Relaxed surfaces of ZrSi2 (P42/nmc)

Miller indices refer to the conventional cell with roughly a = 3.7 Å, c = 29.7 Å. A slab's termination, or an adsorbate's site, needn't be the most stable one. Unless it was free, the lattice is the bulk crystal's, which may come from another functional.

A (001) slab (16 Si and 8 Zr atoms), relaxed in r2SCAN with the first 16 atoms held:
24
Lattice="3.6751 0 0 0 3.6751 0 0 0 43.242" pbc="T T F"
Zr 0 0 12.598
Si 1.838 1.838 13.409
Si 0 1.838 14.942
Zr 1.838 0 15.756
Si 0 0 17.898
Si 1.838 1.838 17.898
Zr 0 1.838 20.04
Si 1.838 0 20.854
Si 1.838 1.838 22.388
Zr 0 0 23.199
Si 1.838 0 25.338
Si 0 1.838 25.346
Zr 1.838 1.838 27.485
Si 0 0 28.297
Si 0 1.838 29.83
Zr 1.838 0 30.644
Si 0 0 7.774
Zr 1.838 1.838 8.33
Si 1.838 0 10.456
Si 0 1.838 10.456
Si 0 0 32.784
Si 1.838 1.838 32.785
Zr 0 1.838 34.911
Si 1.838 0 35.465

A (116) slab (80 Si and 40 Zr atoms), relaxed in r2SCAN:
120
Lattice="5.1974 0 0 0 33.6111 0 0 0 24.6491" pbc="T T F"
Si 2.583 1.544 7.313
Si 1.305 9.948 7.311
Si 2.614 18.349 7.313
Si 3.893 26.753 7.311
Zr 0.071 7.307 7.688
Si 2.679 8.113 7.738
Zr 3.849 15.716 7.695
Si 1.239 16.513 7.728
Zr 5.126 24.112 7.688
Si 2.518 24.919 7.738
Zr 1.348 32.522 7.695
Si 3.958 33.319 7.728
Si 1.291 4.736 7.762
Si 3.954 4.745 7.773
Si 2.631 13.136 7.757
Si 5.166 13.158 7.782
Si 3.906 21.542 7.762
Si 1.243 21.551 7.773
Si 2.566 29.941 7.757
Si 0.031 29.964 7.782
Zr 0.01 2.264 7.931
Zr 3.923 10.672 7.932
Zr 5.188 19.07 7.931
Zr 1.274 27.477 7.932
Si 0.001 0.299 9.751
Zr 2.625 6.129 9.839
Si 3.923 8.705 9.751
Zr 1.302 14.533 9.845
Si 5.197 17.104 9.751
Zr 2.573 22.935 9.839
Si 1.274 25.511 9.751
Zr 3.895 31.338 9.845
Si 1.299 3.592 10.004
Si 3.923 3.583 10.008
Si 0.012 11.993 10.008
Si 2.634 11.992 10.01
Si 1.274 20.388 10.008
Si 3.898 20.397 10.004
Si 2.563 28.797 10.01
Si 5.186 28.799 10.008
Zr 2.624 1.07 10.141
Zr 1.343 9.474 10.138
Zr 2.574 17.876 10.141
Zr 3.854 26.28 10.138
Si 0.027 6.782 10.256
Si 3.898 15.185 10.261
Si 5.171 23.588 10.256
Si 1.299 31.99 10.261
Si 1.329 7.566 12.108
Si 2.593 15.967 12.112
Si 3.868 24.372 12.108
Si 2.604 32.773 12.112
Zr 5.193 4.887 12.199
Zr 3.928 13.289 12.203
Zr 0.004 21.692 12.199
Zr 1.269 30.094 12.203
Si 1.309 2.376 12.331
Si 3.889 2.374 12.318
Si 0.037 10.778 12.325
Si 2.624 10.778 12.325
Si 1.309 19.18 12.318
Si 3.889 19.181 12.331
Si 2.574 27.583 12.325
Si 5.161 27.583 12.325
Zr 3.928 8.267 12.446
Zr 1.269 25.072 12.446
Si 2.593 5.588 12.537
Si 1.329 13.99 12.541
Zr 5.193 16.669 12.45
Si 2.604 22.394 12.537
Si 3.868 30.795 12.541
Zr 0.004 33.474 12.45
Si 3.898 6.371 14.388
Si 0.027 14.774 14.393
Si 1.299 23.176 14.388
Si 5.171 31.579 14.393
Zr 2.574 3.68 14.508
Zr 1.343 12.081 14.511
Zr 2.624 20.485 14.508
Zr 3.854 28.887 14.511
Si 1.274 1.167 14.641
Si 3.898 1.158 14.645
Si 0.012 9.562 14.641
Si 2.634 9.564 14.639
Si 1.299 17.964 14.645
Si 3.923 17.973 14.641
Si 2.563 26.369 14.639
Si 5.186 26.368 14.641
Zr 1.302 7.023 14.804
Zr 2.625 15.426 14.81
Zr 3.895 23.828 14.804
Zr 2.573 32.232 14.81
Si 5.197 4.451 14.898
Si 3.923 12.85 14.898
Si 0.001 21.257 14.898
Si 1.274 29.656 14.898
Zr 5.188 2.486 16.718
Zr 3.923 10.884 16.717
Zr 0.01 19.291 16.718
Zr 1.274 27.689 16.717
Si 1.243 0.005 16.876
Si 3.906 0.014 16.887
Si 1.239 5.042 16.921
Si 2.631 8.42 16.892
Si 5.166 8.397 16.867
Si 2.679 13.442 16.911
Si 1.291 16.819 16.887
Si 3.954 16.81 16.876
Si 3.958 21.848 16.921
Si 0.031 25.203 16.867
Si 2.566 25.226 16.892
Si 2.518 30.248 16.911
Zr 3.849 5.839 16.954
Zr 0.071 14.249 16.961
Zr 1.348 22.645 16.954
Zr 5.126 31.054 16.961
Si 2.614 3.206 17.336
Si 1.305 11.608 17.338
Si 2.583 20.012 17.336
Si 3.893 28.413 17.338

A (106) slab (64 Si and 32 Zr atoms), relaxed in r2SCAN with the first 36 atoms held:
96
Lattice="3.6751 0 0 0 37.0517 0 0 0 26.8137" pbc="T T F"
Si 1.838 2.514 11.651
Zr 1.838 8.798 11.731
Si 1.838 11.776 11.65
Zr 1.838 18.06 11.731
Si 1.838 30.302 11.65
Zr 1.838 36.586 11.731
Si 1.838 5.985 11.935
Si 1.838 15.245 11.933
Si 1.838 24.511 11.935
Si 1.838 33.771 11.933
Zr 1.838 21.692 12.134
Si 1.838 27.976 12.214
Si 0 19.946 13.128
Zr 0 26.23 13.208
Si 0 4.885 13.407
Si 0 14.151 13.409
Si 0 23.411 13.407
Si 0 32.677 13.409
Zr 0 2.073 13.611
Zr 0 11.337 13.611
Zr 0 29.862 13.611
Si 0 8.356 13.691
Si 0 17.62 13.692
Si 0 36.146 13.692
Si 1.838 0.327 14.604
Si 1.838 9.589 14.604
Si 1.838 28.115 14.604
Zr 1.838 6.611 14.685
Zr 1.838 15.873 14.684
Zr 1.838 34.398 14.684
Si 1.838 3.798 14.888
Si 1.838 13.058 14.886
Si 1.838 22.324 14.888
Si 1.838 31.584 14.886
Zr 1.838 19.505 15.087
Si 1.838 25.789 15.168
Si 0 3.616 7.561
Si 0 9.134 7.568
Si 0 12.899 7.564
Si 0 18.424 7.553
Si 0 36.881 7.595
Si 0 22.271 7.836
Zr 0 6.467 7.856
Zr 0 15.758 7.854
Zr 0 34.197 7.914
Si 1.838 32.35 8.455
Si 1.838 4.637 8.591
Si 1.838 13.925 8.591
Zr 1.838 1.737 8.734
Zr 1.838 11.031 8.75
Zr 1.838 20.349 8.758
Si 1.838 8.226 8.947
Si 1.838 17.517 8.924
Si 1.838 35.974 8.97
Si 1.838 26.569 9.057
Zr 1.838 23.844 9.209
Si 1.838 30.213 9.238
Si 0 22.069 10.151
Zr 0 28.439 10.282
Si 0 25.625 10.402
Si 0 7.057 10.491
Si 0 16.325 10.496
Si 0 34.856 10.515
Zr 0 4.251 10.628
Zr 0 13.517 10.627
Zr 0 32.054 10.61
Si 0 1.286 10.683
Si 0 10.553 10.688
Si 0 19.77 10.694
Si 0 17.809 16.135
Zr 0 24.034 16.209
Si 0 21.229 16.302
Si 0 2.649 16.403
Si 0 11.937 16.415
Si 0 30.447 16.407
Zr 0 27.64 16.54
Zr 0 9.135 16.567
Zr 0 36.905 16.564
Si 0 6.229 16.73
Si 0 15.514 16.675
Si 0 34.013 16.73
Zr 1.838 4.408 17.5
Zr 1.838 32.196 17.504
Zr 1.838 13.729 17.601
Si 1.838 25.865 17.585
Si 1.838 1.737 17.778
Si 1.838 7.256 17.754
Si 1.838 10.99 17.753
Si 1.838 29.53 17.781
Si 1.838 35.046 17.755
Si 1.838 20.086 17.869
Zr 1.838 17.237 18.069
Si 1.838 23.727 18.366
Zr 0 21.865 18.903
Si 0 15.302 18.989
Si 0 19.188 19.257

A (103) slab (48 Si and 24 Zr atoms), relaxed in r2SCAN:
72
Lattice="3.6751 0 0 0 31.7513 0 0 0 26.733" pbc="T T F"
Si 0 2.333 7.418
Si 1.838 3.636 7.899
Si 0 30.38 8.333
Si 1.838 25.914 8.361
Zr 1.838 0.744 8.917
Si 0 6.317 9.206
Si 0 17.676 9.151
Si 1.838 22.165 9.165
Zr 0 27.801 9.245
Zr 0 24.309 9.804
Zr 1.838 8.26 9.858
Si 1.838 29.856 9.886
Zr 0 3.668 10.042
Si 0 13.872 9.956
Zr 1.838 19.579 10.05
Zr 1.838 16.064 10.58
Si 1.838 26.347 10.64
Si 0 21.621 10.721
Si 1.838 5.725 10.764
Si 0 0.772 10.905
Zr 0 11.366 10.936
Si 1.838 2.219 11.435
Si 0 18.1 11.43
Si 1.838 13.382 11.527
Si 0 29.178 11.7
Si 0 8.477 11.753
Si 1.838 24.298 11.825
Si 1.838 9.907 12.255
Si 0 5.057 12.534
Si 1.838 20.935 12.53
Zr 1.838 31.215 12.456
Si 0 16.056 12.618
Zr 0 26.537 12.625
Zr 1.838 7.107 13.273
Zr 0 22.954 13.309
Si 0 12.676 13.36
Zr 1.838 18.292 13.424
Si 1.838 28.57 13.373
Zr 0 2.388 13.46
Zr 1.838 14.709 14.108
Si 1.838 25.19 14.115
Si 1.838 4.438 14.199
Si 0 20.311 14.203
Zr 0 10.031 14.277
Si 0 31.339 14.478
Si 0 16.948 14.908
Si 1.838 1.018 14.979
Si 1.838 12.068 15.033
Si 0 27.865 15.206
Si 0 7.276 15.297
Si 1.838 23.147 15.303
Si 1.838 8.722 15.828
Zr 1.838 29.881 15.797
Si 0 3.77 15.969
Si 1.838 19.625 16.012
Si 0 14.899 16.093
Zr 0 25.182 16.153
Zr 1.838 5.827 16.691
Zr 0 21.667 16.683
Si 0 11.391 16.847
Si 1.838 27.374 16.777
Zr 0 1.234 16.875
Zr 1.838 16.937 16.929
Si 1.838 3.178 17.527
Zr 1.838 13.445 17.488
Si 0 19.081 17.568
Si 1.838 23.57 17.582
Zr 0 8.751 17.816
Si 1.838 10.866 18.4
Si 0 15.332 18.372
Si 0 5.859 18.834
Si 1.838 7.162 19.315

A (113) slab (80 Si and 40 Zr atoms), relaxed in r2SCAN with the first 48 atoms held:
120
Lattice="5.1974 0 0 2.5987 30.7793 0 0 0 28.3192" pbc="T T F"
Zr 2.599 7.958 11.815
Si 2.599 18.087 11.781
Si 2.599 28.805 11.9
Si 5.197 28.805 11.9
Si 5.197 8.743 12.02
Zr 5.197 18.872 11.986
Zr 3.898 15.487 12.443
Si 6.497 25.616 12.409
Si 1.299 5.559 12.53
Si 3.898 5.552 12.528
Si 6.497 16.275 12.649
Zr 3.898 26.403 12.615
Si 5.197 2.368 13.038
Zr 2.599 23.019 13.072
Zr 2.599 3.153 13.243
Si 2.599 13.086 13.157
Si 5.197 13.086 13.157
Si 5.197 23.803 13.277
Si 1.299 9.897 13.666
Zr 6.497 30.547 13.7
Si 3.898 20.62 13.787
Si 6.497 20.612 13.785
Si 1.299 0.556 13.906
Zr 3.898 10.685 13.872
Zr 5.197 7.3 14.329
Si 5.197 17.429 14.295
Si 2.599 28.146 14.414
Si 5.197 28.146 14.414
Si 2.599 8.084 14.534
Zr 2.599 18.214 14.5
Si 3.898 24.958 14.923
Si 1.299 4.893 15.042
Si 3.898 4.901 15.044
Zr 1.299 14.829 14.957
Zr 6.497 25.745 15.129
Si 3.898 15.616 15.163
Si 2.599 1.71 15.552
Zr 5.197 22.36 15.586
Si 2.599 12.428 15.671
Si 5.197 12.428 15.671
Zr 5.197 2.495 15.757
Si 2.599 23.145 15.791
Si 3.898 9.239 16.18
Zr 3.898 29.889 16.214
Si 3.898 19.954 16.299
Si 6.497 19.962 16.301
Zr 1.299 10.026 16.386
Si 6.497 30.677 16.42
Si 5.228 3.358 7.701
Si 3.617 7.045 7.681
Si 5.467 5.684 8.014
Zr 2.725 4.48 8.312
Si 5.22 14.281 8.327
Si 1.264 11.193 8.424
Si 2.639 14.452 8.359
Si 1.472 1.831 8.67
Zr 4.014 1.08 8.805
Zr 3.866 11.999 8.885
Si 6.773 22.092 8.947
Si 5.141 18.428 8.97
Zr 5.196 8.629 9.312
Si 2.623 9.469 9.272
Si 4.924 20.737 9.288
Si 2.619 29.395 9.429
Si 5.251 29.43 9.447
Zr 2.467 19.535 9.57
Si 3.915 26.24 9.727
Si 3.738 16.791 9.835
Si 3.865 6.254 10.028
Zr 6.391 16.142 9.981
Si 1.361 6.19 10.144
Zr 6.5 27.047 10.179
Si 2.626 2.952 10.492
Zr 5.23 3.803 10.648
Zr 5.187 23.678 10.578
Si 2.561 24.543 10.581
Si 2.568 13.717 10.678
Si 5.166 13.704 10.689
Si 3.867 10.477 11.111
Zr 1.31 0.463 11.178
Zr 1.289 11.302 11.328
Si 6.536 21.318 11.293
Si 3.922 1.189 11.411
Si 3.841 21.255 11.413
Si 2.604 16.779 16.782
Zr 2.584 6.686 16.851
Si 2.59 27.494 16.946
Si 5.209 7.497 17.044
Zr 5.198 17.524 17.029
Si 5.211 27.486 16.963
Si 6.501 24.335 17.413
Zr 3.916 14.215 17.476
Si 3.883 4.232 17.606
Si 1.303 4.251 17.579
Si 1.297 15.031 17.67
Zr 3.895 25.052 17.69
Zr 2.627 21.743 18.106
Zr 2.555 1.785 18.154
Si 2.606 11.773 18.209
Si 5.189 11.775 18.227
Si 5.139 0.997 18.253
Si 5.205 22.562 18.3
Zr 6.499 29.245 18.671
Zr 3.848 9.332 18.787
Si 3.909 19.312 18.826
Si 6.522 19.294 18.839
Si 1.232 8.554 18.914
Si 3.921 30.098 19.098
Zr 5.18 6.064 19.221
Zr 2.656 16.86 19.395
Si 2.573 26.885 19.382
Si 5.246 26.859 19.398
Si 5.274 16.078 19.543
Si 2.621 6.868 19.712
Zr 1.317 13.59 19.846
Zr 6.554 24.379 20.017
Si 3.975 23.594 20.164
Si 3.875 14.404 20.34
Zr 5.225 21.115 20.471
Si 2.588 21.913 20.966

A (111) slab (64 Si and 32 Zr atoms), relaxed in r2SCAN:
96
Lattice="5.1974 0 0 2.5987 29.8888 0 0 0 25.3548" pbc="T T F"
Si 2.62 10.247 7.686
Si 6.534 26.481 7.74
Zr 5.225 9.385 7.9
Zr 3.893 27.349 8.085
Si 1.302 2.688 8.244
Si 2.631 18.793 8.221
Si 2.617 21.138 8.338
Zr 3.917 1.806 8.433
Si 2.589 14.548 8.426
Si 5.177 14.517 8.388
Zr 5.202 19.875 8.734
Si 1.322 7.103 8.896
Si 3.921 7.097 8.893
Si 3.959 11.696 8.939
Si 5.143 24.982 8.856
Zr 2.555 24.172 9.056
Zr 1.346 12.317 9.304
Si 2.601 29.426 9.361
Si 5.203 29.425 9.388
Si 2.663 4.099 9.504
Si 6.414 17.345 9.451
Zr 3.852 16.625 9.629
Zr 5.248 4.813 9.85
Si 6.431 21.93 10.199
Si 3.974 21.954 10.177
Zr 2.602 9.168 10.319
Si 5.169 9.985 10.425
Si 3.907 26.337 10.495
Zr 6.491 27.136 10.531
Si 5.196 14.357 10.823
Zr 1.301 1.61 10.88
Si 2.592 14.353 10.855
Si 3.874 2.456 10.959
Si 5.223 18.762 11.102
Zr 2.607 19.65 11.134
Si 1.282 6.878 11.371
Si 3.932 6.873 11.375
Zr 5.201 23.971 11.574
Si 2.592 24.755 11.663
Si 1.31 11.328 11.83
Zr 3.891 12.109 11.871
Si 2.601 29.221 11.923
Si 5.2 29.215 11.933
Zr 6.497 16.419 12.208
Si 3.883 17.169 12.271
Si 5.208 3.807 12.369
Zr 2.594 4.591 12.386
Si 3.885 21.683 12.67
Si 6.51 21.681 12.684
Zr 5.202 8.884 12.969
Si 2.588 9.669 12.986
Si 6.511 26.196 13.084
Zr 3.897 26.946 13.147
Si 2.597 14.143 13.431
Si 5.194 14.15 13.422
Zr 3.905 1.367 13.483
Si 1.289 2.148 13.525
Si 2.605 18.609 13.691
Zr 5.194 19.393 13.781
Si 1.317 6.598 13.984
Si 3.865 6.603 13.98
Zr 2.59 23.715 14.221
Si 5.172 24.603 14.252
Si 3.922 11.02 14.396
Zr 1.298 11.866 14.475
Si 2.605 29.012 14.499
Si 5.199 29.007 14.532
Zr 3.904 16.228 14.824
Si 2.628 3.491 14.93
Si 6.488 17.028 14.86
Zr 5.194 4.308 15.036
Si 3.964 21.435 15.156
Si 6.421 21.411 15.177
Zr 2.548 8.663 15.505
Zr 6.543 26.74 15.725
Si 5.133 9.376 15.851
Si 3.98 26.02 15.904
Si 2.596 13.938 15.994
Si 5.192 13.94 15.967
Zr 1.253 1.158 16.051
Zr 2.643 19.192 16.298
Si 3.837 1.78 16.416
Si 1.277 6.372 16.459
Si 3.876 6.378 16.462
Si 5.252 18.382 16.499
Zr 5.193 23.489 16.621
Zr 3.879 11.669 16.921
Si 2.608 28.816 16.929
Si 2.58 22.227 17.017
Si 5.218 28.847 16.966
Si 1.297 10.788 17.111
Si 2.567 24.572 17.134
Zr 6.502 16.015 17.269
Zr 2.571 4.091 17.455
Si 3.861 16.884 17.615
Si 5.176 3.229 17.669

A (112) slab (64 Si and 32 Zr atoms), relaxed in r2SCAN:
96
Lattice="5.1974 0 0 0 30.2258 0 0 0 24.5035" pbc="T T F"
Si 1.3 2.329 7.535
Si 2.625 9.882 7.532
Si 3.898 17.442 7.535
Si 2.573 24.995 7.532
Zr 3.914 1.418 7.68
Zr 0.038 8.975 7.679
Zr 1.284 16.531 7.68
Zr 5.159 24.088 7.679
Si 1.334 6.628 8.513
Si 3.925 6.633 8.507
Si 0.001 14.16 8.5
Si 2.608 14.211 8.526
Si 1.272 21.746 8.507
Si 3.864 21.741 8.513
Si 2.589 29.324 8.526
Si 5.196 29.273 8.5
Si 2.657 3.613 8.915
Si 3.978 11.167 8.912
Si 2.541 18.726 8.915
Si 1.219 26.28 8.912
Zr 0.048 4.288 9.301
Zr 1.363 11.843 9.299
Zr 5.149 19.401 9.301
Zr 3.835 26.956 9.299
Zr 1.283 1.032 10.07
Zr 2.614 8.591 10.068
Zr 3.915 16.145 10.07
Zr 2.583 23.704 10.068
Si 3.856 1.845 10.242
Si 5.184 9.398 10.239
Si 1.341 16.958 10.242
Si 0.013 24.511 10.239
Si 1.284 6.229 10.963
Si 3.932 6.222 10.966
Si 0.041 13.779 10.961
Si 2.59 13.784 10.969
Si 1.266 21.335 10.966
Si 3.913 21.342 10.963
Si 2.607 28.897 10.969
Si 5.157 28.892 10.961
Si 0 3.083 11.737
Si 1.321 10.637 11.736
Si 0 18.196 11.737
Si 3.877 25.75 11.736
Zr 2.583 3.872 11.817
Zr 3.902 11.427 11.815
Zr 2.614 18.985 11.817
Zr 1.295 26.539 11.815
Zr 3.894 0.558 12.688
Zr 0.016 8.113 12.687
Zr 1.304 15.671 12.688
Zr 5.182 23.226 12.687
Si 1.278 1.348 12.768
Si 2.598 8.902 12.766
Si 3.92 16.46 12.768
Si 2.599 24.015 12.766
Si 1.314 5.756 13.54
Si 3.864 5.763 13.537
Si 2.639 13.319 13.542
Si 5.189 13.314 13.535
Si 1.333 20.876 13.537
Si 3.883 20.869 13.54
Si 0.009 28.427 13.535
Si 2.558 28.432 13.542
Si 2.612 2.587 14.265
Si 3.94 10.14 14.262
Si 2.586 17.7 14.265
Si 1.257 25.253 14.262
Zr 5.182 3.393 14.435
Zr 1.316 10.952 14.434
Zr 0.015 18.506 14.435
Zr 3.882 26.065 14.434
Zr 1.236 0.142 15.205
Zr 2.551 7.696 15.203
Zr 3.961 15.255 15.205
Zr 2.647 22.809 15.203
Si 3.818 0.818 15.592
Si 5.139 8.372 15.588
Si 1.38 15.931 15.592
Si 0.058 23.484 15.588
Si 1.265 5.357 15.99
Si 3.871 5.352 15.996
Si 0.01 12.887 15.978
Si 2.6 12.938 16.004
Si 1.326 20.465 15.996
Si 3.933 20.47 15.99
Si 5.188 28 15.978
Si 2.598 28.05 16.004
Zr 2.56 3.01 16.825
Zr 3.882 10.566 16.823
Zr 2.637 18.123 16.825
Zr 1.315 25.679 16.823
Si 5.172 2.103 16.972
Si 1.299 9.656 16.969
Si 0.026 17.216 16.972
Si 3.898 24.769 16.969

A (110) slab (64 Si and 32 Zr atoms), relaxed in r2SCAN with the first 48 atoms held:
96
Lattice="5.1974 0 0 0 29.7756 0 0 0 24.0955" pbc="T T F"
Zr 3.898 2.142 10.099
Si 1.299 2.956 10.099
Si 1.299 7.44 10.099
Si 3.898 7.448 10.099
Si 3.898 11.932 10.099
Zr 1.299 12.746 10.099
Zr 3.898 17.03 10.099
Si 1.299 17.844 10.099
Si 1.299 22.328 10.099
Si 3.898 22.336 10.099
Si 3.898 26.82 10.099
Zr 1.299 27.634 10.099
Si 0 0 11.398
Si 2.599 0 11.398
Si 2.599 4.489 11.398
Zr 0 5.301 11.398
Zr 2.599 9.587 11.398
Si 0 10.398 11.398
Si 0 14.888 11.398
Si 2.599 14.888 11.398
Si 0 19.377 11.398
Zr 2.599 20.188 11.398
Zr 0 24.475 11.398
Si 2.599 25.286 11.398
Zr 1.299 2.142 12.697
Si 3.898 2.956 12.697
Si 1.299 7.448 12.697
Si 3.898 7.44 12.697
Si 1.299 11.932 12.697
Zr 3.898 12.746 12.697
Zr 1.299 17.03 12.697
Si 3.898 17.844 12.697
Si 1.299 22.336 12.697
Si 3.898 22.328 12.697
Si 1.299 26.82 12.697
Zr 3.898 27.634 12.697
Si 0 0 13.997
Si 2.599 0 13.997
Si 0 4.489 13.997
Zr 2.599 5.301 13.997
Zr 0 9.587 13.997
Si 2.599 10.398 13.997
Si 0 14.888 13.997
Si 2.599 14.888 13.997
Si 2.599 19.377 13.997
Zr 0 20.188 13.997
Zr 2.599 24.475 13.997
Si 0 25.286 13.997
Si 3.915 3.014 7.374
Si 1.316 11.874 7.374
Si 3.882 17.902 7.374
Si 1.283 26.761 7.374
Zr 1.32 2.171 7.622
Zr 3.919 12.717 7.622
Zr 1.279 17.058 7.622
Zr 3.877 27.605 7.622
Si 1.204 7.306 7.69
Si 3.803 7.582 7.69
Si 1.395 22.194 7.69
Si 3.993 22.47 7.69
Si 0.074 4.529 8.532
Si 2.673 10.359 8.532
Si 2.524 19.417 8.532
Si 5.123 25.247 8.532
Si 0 0 8.799
Si 2.599 0 8.775
Zr 2.657 5.262 8.785
Zr 0.058 9.625 8.785
Si 0 14.888 8.775
Si 2.599 14.888 8.799
Zr 5.139 20.15 8.785
Zr 2.54 24.513 8.785
Zr 3.844 2.183 15.313
Si 1.284 7.432 15.31
Si 3.882 7.456 15.31
Zr 1.245 12.705 15.313
Zr 3.953 17.071 15.313
Si 1.315 22.32 15.31
Si 3.914 22.344 15.31
Zr 1.354 27.593 15.313
Si 1.228 2.914 15.564
Si 3.827 11.973 15.564
Si 1.371 17.802 15.564
Si 3.969 26.861 15.564
Si 0 0 16.414
Si 2.599 0 16.402
Si 0 14.888 16.402
Si 2.599 14.888 16.414
Zr 5.173 5.276 16.471
Zr 2.574 9.612 16.471
Zr 2.623 20.163 16.471
Zr 0.024 24.5 16.471
Si 2.584 4.431 16.718
Si 5.182 10.456 16.718
Si 0.015 19.319 16.718
Si 2.614 25.344 16.718

A (102) slab (48 Si and 24 Zr atoms), relaxed in r2SCAN:
72
Lattice="3.6751 0 0 0 30.6694 0 0 0 26.072" pbc="T T F"
Si 0 10.393 7.433
Si 0 18.041 7.468
Si 1.838 11.777 7.719
Zr 1.838 19.981 8.161
Si 0 6.734 8.685
Si 0 14.409 8.716
Si 0 22.007 8.681
Si 0 29.767 8.69
Zr 1.838 1.117 9.125
Zr 1.838 8.942 9.059
Zr 1.838 16.577 9.072
Si 1.838 25.22 9.182
Si 0 18.766 9.691
Zr 0 27.23 9.834
Zr 0 4.336 9.915
Zr 0 11.93 9.895
Si 1.838 6.408 10.29
Si 1.838 14.039 10.334
Si 1.838 21.687 10.31
Si 1.838 29.358 10.296
Zr 0 23.82 10.811
Si 0 1.525 10.99
Si 0 9.157 11.044
Si 0 16.82 11.065
Si 1.838 3.004 11.35
Si 1.838 10.644 11.429
Si 1.838 25.982 11.386
Zr 1.838 19.134 11.657
Si 0 28.901 12.126
Si 0 5.907 12.177
Si 0 13.565 12.206
Si 0 21.237 12.166
Zr 1.838 0.345 12.655
Zr 1.838 8.009 12.724
Zr 1.838 15.658 12.719
Si 1.838 24.124 12.829
Si 0 17.916 13.243
Zr 0 3.362 13.348
Zr 0 11.026 13.417
Zr 0 26.383 13.353
Si 1.838 5.464 13.895
Si 1.838 13.14 13.946
Si 1.838 20.803 13.906
Si 1.838 28.475 13.866
Zr 0 22.907 14.415
Si 0 0.727 14.643
Si 0 8.367 14.722
Si 0 16.059 14.686
Si 1.838 2.214 15.028
Si 1.838 25.22 15.007
Si 1.838 9.846 15.082
Zr 1.838 18.22 15.261
Si 0 28.002 15.738
Si 0 4.963 15.782
Si 0 12.683 15.776
Si 0 20.354 15.762
Zr 1.838 7.035 16.157
Zr 1.838 14.81 16.238
Zr 1.838 30.11 16.177
Si 1.838 23.275 16.381
Zr 0 10.254 16.947
Si 0 16.82 16.89
Zr 0 2.429 17.013
Zr 0 25.463 17.001
Si 1.838 4.637 17.387
Si 1.838 12.274 17.382
Si 1.838 20.033 17.391
Si 1.838 27.631 17.356
Zr 0 22.059 17.911
Si 0 30.264 18.353
Si 1.838 0.978 18.639
Si 1.838 23.999 18.604

A (100) slab (48 Si and 24 Zr atoms), relaxed in r2SCAN:
72
Lattice="3.6751 0 0 0 29.7756 0 0 0 24.1879" pbc="T T F"
Si 0 3.06 7.231
Si 1.838 4.455 7.254
Si 1.838 25.487 7.35
Si 0 18.043 7.417
Zr 0 27.548 7.528
Zr 1.838 20.122 7.593
Si 0 22.225 7.621
Si 1.838 29.658 7.558
Si 0 7.65 7.66
Zr 1.838 9.703 7.654
Zr 0 12.737 7.678
Si 1.838 14.798 7.709
Zr 1.838 2.144 9.191
Zr 0 5.34 9.23
Zr 0 24.501 9.245
Si 0 29.736 9.198
Si 1.838 7.528 9.293
Zr 1.838 17.07 9.331
Si 1.838 22.304 9.27
Si 1.838 26.788 9.307
Si 0 10.431 9.415
Si 1.838 11.984 9.426
Si 0 14.879 9.356
Si 0 19.36 9.367
Si 0 2.958 11.032
Si 1.838 4.48 11.047
Si 1.838 25.265 11.127
Zr 0 27.6 11.143
Si 1.838 29.765 11.123
Si 0 7.461 11.193
Si 0 17.852 11.204
Zr 1.838 20.176 11.212
Si 0 22.332 11.192
Zr 1.838 9.64 11.267
Zr 0 12.728 11.296
Si 1.838 14.898 11.263
Zr 1.838 2.159 12.892
Zr 0 5.248 12.921
Si 0 29.765 12.924
Si 1.838 7.427 12.995
Zr 1.838 17.063 13.045
Si 1.838 22.332 12.996
Zr 0 24.487 12.976
Si 1.838 26.811 12.984
Si 0 10.408 13.141
Si 0 14.899 13.065
Si 0 19.398 13.061
Si 1.838 11.93 13.156
Si 1.838 0.009 14.832
Si 0 2.904 14.762
Si 1.838 4.457 14.773
Si 1.838 25.304 14.821
Si 0 7.36 14.894
Si 0 17.876 14.881
Zr 1.838 20.163 14.942
Si 0 22.359 14.918
Zr 0 27.594 14.857
Zr 1.838 9.548 14.958
Zr 0 12.743 14.997
Si 1.838 14.927 14.99
Si 0 0.09 16.479
Zr 1.838 2.151 16.51
Zr 0 5.185 16.534
Si 1.838 7.238 16.527
Si 0 15.006 16.63
Si 1.838 22.439 16.567
Zr 0 24.542 16.595
Zr 1.838 17.116 16.66
Si 0 19.176 16.838
Si 1.838 26.621 16.771
Si 0 10.433 16.934
Si 1.838 11.827 16.956

A (101) slab (48 Si and 24 Zr atoms), relaxed in r2SCAN:
72
Lattice="3.6751 0 0 0 30.0015 0 0 0 27.0423" pbc="T T F"
Si 0 10.628 7.424
Si 1.838 12.027 7.583
Si 0 14.795 8.264
Zr 1.838 16.903 8.454
Si 0 18.96 8.5
Si 0 7.164 9.086
Si 1.838 22.151 9.08
Zr 1.838 9.394 9.225
Zr 0 24.249 9.258
Si 1.838 26.333 9.284
Zr 0 12.427 9.711
Si 1.838 14.575 9.912
Si 0 29.576 9.929
Zr 1.838 1.612 10.137
Si 0 17.454 10.309
Zr 1.838 19.732 10.481
Zr 0 4.909 10.565
Si 1.838 7.011 10.716
Si 0 21.912 10.715
Si 1.838 24.831 11.095
Si 0 9.822 11.172
Zr 0 27.127 11.278
Si 1.838 11.348 11.393
Si 1.838 29.319 11.564
Si 0 14.33 11.819
Si 0 2.244 11.939
Si 1.838 3.747 12.135
Zr 1.838 16.474 12.065
Si 0 18.783 12.278
Si 0 6.723 12.64
Si 1.838 21.691 12.623
Zr 0 23.836 12.851
Zr 1.838 8.878 12.962
Si 1.838 26.15 13.065
Zr 0 11.96 13.327
Si 0 29.084 13.445
Si 1.838 14.117 13.598
Zr 1.838 1.24 13.715
Si 0 17.052 13.978
Zr 0 4.322 14.081
Zr 1.838 19.365 14.191
Si 1.838 6.477 14.402
Si 0 21.511 14.419
Si 1.838 24.419 14.764
Si 0 9.453 14.907
Zr 0 26.728 14.977
Si 1.838 10.956 15.103
Si 1.838 28.871 15.223
Si 0 13.882 15.479
Si 0 1.852 15.65
Zr 1.838 16.074 15.764
Si 1.838 3.378 15.87
Si 0 18.37 15.947
Si 0 6.189 16.326
Si 1.838 21.29 16.327
Zr 1.838 8.291 16.477
Zr 0 23.47 16.561
Si 1.838 25.748 16.733
Zr 0 11.588 16.905
Si 1.838 13.626 17.113
Si 0 28.627 17.131
Zr 1.838 0.773 17.332
Zr 0 3.806 17.817
Si 0 16.869 17.758
Zr 1.838 18.953 17.784
Si 1.838 6.036 17.956
Si 0 21.05 17.963
Si 1.838 24.242 18.542
Zr 0 26.299 18.588
Si 1.838 28.406 18.779
Si 0 1.173 19.459
Si 1.838 2.572 19.618
